Relaxed surfaces of La7Rh6 (P63/m)

Miller indices refer to the conventional cell with roughly a = 11.6 Å, c = 5.9 Å. A slab's termination, or an adsorbate's site, needn't be the most stable one. Unless it was free, the lattice is the bulk crystal's, which may come from another functional.

A (10-10) slab (28 La and 24 Rh atoms), relaxed in r2SCAN with the first 30 atoms held:
52
Lattice="5.9651 0 0 0 11.6052 0 0 0 35.2735" pbc="T T F"
La 4.474 4.134 12.154
Rh 0.001 6.597 12.699
Rh 2.982 6.597 12.699
La 1.491 9.103 13.096
La 4.474 0 13.578
Rh -0.001 2.537 14.126
Rh 2.983 2.537 14.126
La 1.491 4.939 14.484
La 4.474 7.488 14.958
Rh -0.001 9.862 15.502
Rh 2.983 9.862 15.502
La 1.491 0.833 15.986
La 4.474 3.254 16.454
La 1.491 8.351 17.403
La 4.474 10.772 17.87
Rh 0.001 1.743 18.355
Rh 2.982 1.743 18.355
La 1.491 4.117 18.898
La 4.474 6.666 19.373
Rh 0.001 9.068 19.731
Rh 2.982 9.068 19.731
La 1.491 0 20.278
La 4.474 2.502 20.761
Rh -0.001 5.008 21.158
Rh 2.983 5.008 21.158
La 1.491 7.471 21.703
La 4.474 9.937 22.204
Rh 0.001 0.794 22.749
Rh 2.982 0.794 22.749
La 1.491 3.3 23.146
La 4.474 4.84 8.099
Rh 3.021 7.414 8.495
Rh 5.927 7.414 8.495
La 1.491 9.469 8.714
La 4.474 0.911 9.358
Rh 0.031 3.276 9.626
Rh 2.951 3.276 9.626
La 1.491 5.794 10.268
La 4.474 8.341 10.768
Rh 0.026 10.842 11.046
Rh 2.956 10.842 11.046
La 1.491 1.639 11.618
La 4.474 5.764 23.658
Rh 0.039 8.269 24.319
Rh 2.944 8.269 24.319
La 1.491 10.805 24.526
La 4.474 1.667 24.986
Rh 3.057 4.089 25.754
Rh 5.89 4.089 25.754
La 1.491 6.407 26.076
La 4.474 9.045 26.289
La 1.491 2.742 27.269

A (10-10) slab (28 La and 24 Rh atoms), relaxed in r2SCAN:
52
Lattice="5.9651 0 0 0 11.6052 0 0 0 34.7912" pbc="T T F"
La 1.491 2.733 8.059
La 4.474 5.536 8.23
Rh 0.028 7.49 8.903
Rh 2.954 7.49 8.903
La 1.491 9.868 9.295
La 4.474 0.825 9.793
Rh 3.059 3.334 9.984
Rh 5.889 3.334 9.984
La 1.491 5.823 10.728
La 4.474 8.294 11.235
Rh 0.006 10.82 11.578
Rh 2.977 10.82 11.578
La 1.491 1.659 12.079
La 4.474 4.132 12.613
Rh 2.983 6.587 13.239
Rh 5.964 6.587 13.239
La 1.491 9.115 13.596
La 4.474 0.008 14.036
Rh 0.009 2.522 14.559
Rh 2.974 2.522 14.559
La 1.491 4.94 14.974
La 4.474 7.482 15.468
Rh 2.985 9.871 15.99
Rh 5.963 9.871 15.99
La 1.491 0.822 16.452
La 4.474 3.24 16.877
La 1.491 8.365 17.914
La 4.474 10.783 18.339
Rh 0.002 1.734 18.801
Rh 2.981 1.734 18.801
La 1.491 4.123 19.323
La 4.474 6.665 19.817
Rh 2.991 9.083 20.232
Rh 5.956 9.083 20.232
La 1.491 11.597 20.756
La 4.474 2.491 21.195
Rh 0.001 5.018 21.552
Rh 2.982 5.018 21.552
La 1.491 7.473 22.179
La 4.474 9.946 22.712
Rh 2.989 0.785 23.214
Rh 5.959 0.785 23.214
La 1.491 3.311 23.557
La 4.474 5.782 24.064
Rh 0.076 8.271 24.807
Rh 2.906 8.271 24.807
La 1.491 10.78 24.998
La 4.474 1.737 25.496
Rh 3.011 4.115 25.889
Rh 5.937 4.115 25.889
La 1.491 6.069 26.561
La 4.474 8.872 26.732

A (11-20) slab (28 La and 24 Rh atoms), relaxed in r2SCAN:
52
Lattice="5.9651 0 0 0 20.1008 0 0 0 27.2452" pbc="T T F"
La 4.474 16.688 8.152
La 4.474 0.799 8.749
La 1.491 7.606 8.866
Rh 3.004 14.502 8.901
Rh 5.943 14.502 8.901
La 4.474 4.878 9.387
La 1.491 12.329 9.481
Rh 0.019 18.696 9.614
Rh 2.964 18.696 9.614
Rh 0.04 2.755 10.13
Rh 2.942 2.755 10.13
La 4.474 9.727 10.386
La 1.491 16.292 10.513
Rh 3.046 7.172 10.847
Rh 5.902 7.172 10.847
La 1.491 0.471 11.106
La 4.474 13.952 11.305
La 1.491 4.718 11.776
Rh 0.019 11.496 11.931
Rh 2.964 11.496 11.931
La 4.474 18.19 12
La 4.474 2.41 12.65
La 1.491 9.136 12.722
Rh 2.992 15.92 13.031
Rh 5.955 15.92 13.031
La 4.474 6.695 13.494
La 1.491 13.406 13.751
Rh 0.01 4.181 14.215
Rh 2.973 4.181 14.215
La 4.474 10.965 14.523
La 1.491 17.691 14.595
La 1.491 1.911 15.245
Rh 3.001 8.604 15.314
Rh 5.947 8.604 15.314
La 4.474 15.382 15.469
La 1.491 6.149 15.941
La 4.474 19.629 16.139
Rh 0.063 12.929 16.398
Rh 2.919 12.929 16.398
La 4.474 3.809 16.733
La 1.491 10.374 16.859
Rh 3.023 17.346 17.116
Rh 5.925 17.346 17.116
Rh 3.001 1.404 17.632
Rh 5.946 1.404 17.632
La 4.474 7.772 17.765
La 1.491 15.222 17.859
Rh 0.022 5.598 18.344
Rh 2.961 5.598 18.344
La 4.474 12.495 18.379
La 1.491 19.302 18.496
La 1.491 3.413 19.093

A (12-30) slab (42 La and 36 Rh atoms), relaxed in r2SCAN with the first 26 atoms held:
78
Lattice="5.9651 0 0 0 30.7045 0 0 0 25.8566" pbc="T T F"
La 4.474 4.431 11.619
La 4.474 26.319 11.646
La 4.474 30.645 11.645
La 4.474 8.773 11.662
La 4.474 13.145 11.669
La 4.474 17.559 11.671
La 4.474 21.947 11.722
Rh 0.001 24.1 12.847
Rh 2.982 24.1 12.847
Rh -0.001 6.496 12.909
Rh 2.983 6.496 12.909
Rh -0.001 19.797 12.866
Rh 2.983 19.797 12.866
Rh 0.001 28.594 12.948
Rh 2.982 28.594 12.948
Rh -0.001 10.991 13.01
Rh 2.983 10.991 13.01
Rh 0.001 15.294 12.991
Rh 2.982 15.294 12.991
La 1.491 13.144 14.135
La 1.491 4.446 14.211
La 1.491 8.772 14.21
La 1.491 17.532 14.186
La 1.491 21.946 14.187
La 1.491 26.318 14.195
La 1.491 30.66 14.238
La 4.474 19.203 7.943
La 4.474 24.648 7.904
La 4.474 10.887 8.035
La 4.474 15.079 8.01
La 4.474 28.759 8.034
La 4.474 2.312 8.068
La 4.474 6.664 8.085
Rh 0.031 13.134 9.047
Rh 2.952 13.134 9.047
Rh 0.066 17.558 9.018
Rh 2.916 17.558 9.018
Rh 0.064 26.309 8.973
Rh 2.918 26.309 8.973
Rh 0.027 8.765 9.058
Rh 2.956 8.765 9.058
Rh 0.025 0.059 9.167
Rh 2.958 0.059 9.167
Rh 0.023 4.346 9.177
Rh 2.959 4.346 9.177
La 1.491 2.198 10.386
La 1.491 6.574 10.403
La 1.491 10.951 10.406
La 1.491 15.288 10.406
La 1.491 19.66 10.448
La 1.491 24.23 10.424
La 1.491 28.555 10.423
La 4.474 6.536 15.434
La 4.474 10.861 15.433
La 4.474 15.431 15.409
La 4.474 2.188 15.47
La 4.474 19.803 15.45
La 4.474 24.14 15.451
La 4.474 28.516 15.454
Rh 3.006 0.04 16.68
Rh 5.942 0.04 16.68
Rh 3.007 4.327 16.69
Rh 5.94 4.327 16.69
Rh 3.049 17.533 16.839
Rh 5.899 17.533 16.839
Rh 3.013 21.957 16.809
Rh 5.934 21.957 16.809
Rh 3.009 26.325 16.799
Rh 5.938 26.325 16.799
Rh 3.047 8.782 16.883
Rh 5.901 8.782 16.883
La 1.491 2.074 17.789
La 1.491 6.332 17.823
La 1.491 20.012 17.847
La 1.491 24.204 17.821
La 1.491 28.427 17.771
La 1.491 15.888 17.914
La 1.491 10.443 17.953

A (12-31) slab (56 La and 48 Rh atoms), relaxed in r2SCAN:
104
Lattice="13.0485 0 0 0.293 16.641 0 0 0 28.4235" pbc="T T F"
Rh 3.972 14.249 8.284
Rh 5.129 4.868 8.382
Rh 2.429 6.725 8.434
La 4.401 2.67 8.853
La 0.702 5.175 8.878
La 2.644 12.207 9.039
La 5.93 9.117 9.059
La 7.994 16.548 9.118
La 9.781 7.058 9.228
La 11.767 14.301 9.17
Rh 5.408 16.404 9.42
Rh 9.079 13.972 9.536
Rh 10.884 4.517 9.566
Rh 6.945 6.676 9.568
Rh 3.376 9.094 9.588
Rh 12.675 11.76 9.577
La 9.845 11.157 9.74
La 6.188 13.346 9.74
La 11.403 1.82 9.769
La 7.813 3.95 9.779
La 0.488 8.877 9.764
La 2.459 15.905 9.757
La 4.048 6.148 10.468
Rh 6.417 1.871 10.93
Rh 12.168 6.685 10.934
Rh 8.375 8.941 10.891
Rh 10.409 16.237 10.86
Rh 4.779 11.242 10.979
Rh 0.995 13.854 10.992
La 1.354 2.104 12.327
La 10.695 4.456 12.335
La 3.287 9.271 12.331
La 12.672 11.601 12.345
La 5.324 16.3 12.279
La 7.13 6.774 12.391
La 9.004 13.948 12.368
Rh 11.532 1.644 12.534
Rh 0.475 8.719 12.617
Rh 9.725 11.076 12.623
Rh 6.101 13.397 12.64
Rh 2.392 15.953 12.561
Rh 7.727 3.956 12.654
La 10.596 8.314 12.837
La 6.929 10.671 12.776
La 3.188 13.068 12.832
La 12.558 15.497 12.831
La 8.61 1.165 12.859
La 1.08 5.93 12.937
La 4.938 3.386 12.975
Rh 3.451 1.364 14.147
Rh 12.88 3.704 14.138
Rh 9.089 6.103 14.216
Rh 1.819 10.811 14.207
Rh 11.076 13.21 14.285
Rh 7.456 15.55 14.277
La 5.97 13.527 15.448
La 9.827 10.983 15.487
La 11.398 1.416 15.593
La 7.72 3.846 15.591
La 3.979 6.243 15.648
La 0.312 8.6 15.586
La 2.297 15.749 15.565
Rh 4.807 3.516 15.784
Rh 1.183 5.837 15.801
Rh 10.433 8.194 15.806
Rh 3.18 12.958 15.769
Rh 8.516 0.96 15.862
Rh 12.424 15.269 15.889
La 3.777 10.139 16.032
La 5.584 0.614 16.144
La 1.904 2.966 16.056
La 11.284 5.312 16.078
La 7.62 7.643 16.092
La 13.261 12.457 16.088
La 9.554 14.809 16.097
Rh 9.912 3.059 17.431
Rh 6.128 5.672 17.444
Rh 2.533 7.973 17.532
Rh 11.788 10.229 17.489
Rh 4.491 15.042 17.493
Rh 0.498 0.677 17.563
La 6.86 10.765 17.955
La 3.095 12.963 18.644
La 8.448 1.009 18.666
La 4.719 3.567 18.683
La 1.063 5.756 18.683
La 10.42 8.036 18.66
La 12.553 15.093 18.654
Rh 11.281 5.154 18.846
Rh 7.531 7.819 18.836
Rh 1.828 2.942 18.888
Rh 3.963 10.237 18.856
Rh 13.072 12.396 18.857
Rh 5.499 0.509 19.003
La 1.127 9.855 19.195
La 2.914 0.365 19.305
La 12.189 2.613 19.254
La 8.264 4.707 19.384
La 4.978 7.797 19.365
La 10.205 11.739 19.546
La 6.506 14.243 19.57
Rh 8.479 10.188 19.989
Rh 5.778 12.046 20.041
Rh 6.936 2.665 20.139

A (21-30) slab (42 La and 36 Rh atoms), relaxed in r2SCAN with the first 32 atoms held:
78
Lattice="5.9651 0 0 0 30.7045 0 0 0 28.3023" pbc="T T F"
Rh -0.001 12.776 11.932
Rh 2.983 12.776 11.932
La 4.474 26.895 12.124
La 1.491 10.389 12.38
Rh 0.001 24.508 12.572
Rh 2.982 24.508 12.572
La 4.474 7.825 12.766
La 1.491 21.932 12.885
Rh -0.001 5.404 13.03
Rh 2.983 5.404 13.03
La 4.474 19.41 13.248
La 1.491 2.811 13.415
Rh -0.001 16.912 13.694
Rh 2.983 16.912 13.694
La 4.474 0.371 13.766
La 1.491 14.406 13.985
La 4.474 11.912 14.318
La 1.491 25.948 14.537
Rh 0.001 9.407 14.609
Rh 2.982 9.407 14.609
La 4.474 23.508 14.888
La 1.491 6.909 15.054
Rh 0.001 20.915 15.273
Rh 2.982 20.915 15.273
La 4.474 4.386 15.417
La 1.491 18.493 15.537
Rh -0.001 1.81 15.73
Rh 2.983 1.81 15.73
La 4.474 15.93 15.922
La 1.491 30.127 16.179
Rh 0.001 13.542 16.371
Rh 2.982 13.542 16.371
La 4.474 26.426 8.082
Rh 3.02 23.955 8.296
Rh 5.928 23.955 8.296
La 1.491 21.869 8.422
La 4.474 18.875 9.029
Rh 3.028 16.339 9.385
Rh 5.92 16.339 9.385
La 1.491 14.319 9.488
La 4.474 30.325 9.597
Rh 0.026 27.963 9.884
Rh 2.957 27.963 9.884
La 4.474 11.534 10.203
La 1.491 25.414 10.22
La 4.474 22.907 10.56
Rh 0.031 20.405 10.706
Rh 2.951 20.405 10.706
La 1.491 6.161 10.987
La 4.474 3.468 11.143
La 1.491 17.93 11.239
Rh 0.042 1.203 11.409
Rh 2.941 1.203 11.409
La 4.474 15.394 11.674
La 1.491 29.461 11.81
La 4.474 27.561 16.493
La 1.491 10.924 16.628
Rh 3.024 25.116 16.893
Rh 5.923 25.116 16.893
La 4.474 8.388 17.063
La 1.491 22.85 17.16
La 4.474 20.157 17.315
Rh 3.014 5.913 17.597
Rh 5.934 5.913 17.597
La 1.491 3.412 17.743
La 4.474 0.904 18.082
La 1.491 14.785 18.099
Rh 3.008 29.06 18.419
Rh 5.939 29.06 18.419
La 1.491 26.698 18.705
La 4.474 11.999 18.814
Rh 0.045 9.979 18.917
Rh 2.937 9.979 18.917
La 1.491 7.443 19.273
La 4.474 4.449 19.88
Rh 0.037 2.363 20.007
Rh 2.946 2.363 20.007
La 1.491 30.596 20.22
